Relaxed crystal structures

CuGaOS (P21/c), relaxed in r2SCAN:
{"group": "P2_1/c", "cell": {"a": 8.685, "b": 5.255, "c": 5.884, "beta": 86.36}, "sites": [["Cu", "4e", 0.0231, 0.2452, 0.4938], ["Ga", "4e", 0.3911, 0.0846, 0.6725], ["O", "4e", 0.468, 0.1907, 0.3785], ["S", "4e", 0.1461, 0.5139, 0.2384]]}

CuGaOSe (P21/c), relaxed in r2SCAN:
{"group": "P2_1/c", "cell": {"a": 8.729, "b": 5.771, "c": 5.589, "beta": 93.29}, "sites": [["Cu", "4e", 0.0523, 0.1968, 0.474], ["Ga", "4e", 0.3958, 0.0947, 0.6598], ["O", "4e", 0.4591, 0.1538, 0.3481], ["Se", "4e", 0.161, 0.5301, 0.2998]]}

CuAlOS (P21/c), relaxed in r2SCAN:
{"group": "P2_1/c", "cell": {"a": 8.264, "b": 5.43, "c": 5.495, "beta": 92.66}, "sites": [["Cu", "4e", 0.0466, 0.2238, 0.4849], ["Al", "4e", 0.3971, 0.0967, 0.6543], ["O", "4e", 0.4597, 0.1582, 0.3488], ["S", "4e", 0.1614, 0.5299, 0.2742]]}

CuAlOSe (P21/c), relaxed in r2SCAN:
{"group": "P2_1/c", "cell": {"a": 8.454, "b": 5.588, "c": 5.517, "beta": 96.98}, "sites": [["Cu", "4e", 0.0665, 0.198, 0.4709], ["Al", "4e", 0.4021, 0.1056, 0.6441], ["O", "4e", 0.4621, 0.1515, 0.3425], ["Se", "4e", 0.1746, 0.5422, 0.3049]]}

CuInOS (C2/m), relaxed in r2SCAN:
{"group": "C2/m", "cell": {"a": 5.607, "b": 5.612, "c": 9.18, "beta": 90.19}, "sites": [["Cu", "4g", 0, 0.2405, 0], ["In", "4i", 0.2492, 0, 0.3984], ["O", "4h", 0, 0.2498, 0.5], ["S", "4i", 0.2589, 0, 0.1347]]}

CuGaOS (P4/nmm), relaxed in r2SCAN:
{"group": "P4/nmm", "origin": 2, "cell": {"a": 3.744, "c": 8.661}, "sites": [["Cu", "2a", 0.75, 0.25, 0], ["O", "2b", 0.75, 0.25, 0.5], ["S", "2c", 0.25, 0.25, 0.1567], ["Ga", "2c", 0.25, 0.25, 0.4107]]}

CuAlOSe (P4/nmm), relaxed in r2SCAN:
{"group": "P4/nmm", "origin": 2, "cell": {"a": 3.68, "c": 9.091}, "sites": [["Cu", "2a", 0.75, 0.25, 0], ["O", "2b", 0.75, 0.25, 0.5], ["Se", "2c", 0.25, 0.25, 0.174], ["Al", "2c", 0.25, 0.25, 0.4258]]}

CuAlOS (P4/nmm), relaxed in r2SCAN:
{"group": "P4/nmm", "origin": 2, "cell": {"a": 3.636, "c": 8.572}, "sites": [["Cu", "2a", 0.75, 0.25, 0], ["O", "2b", 0.75, 0.25, 0.5], ["S", "2c", 0.25, 0.25, 0.1678], ["Al", "2c", 0.25, 0.25, 0.4198]]}
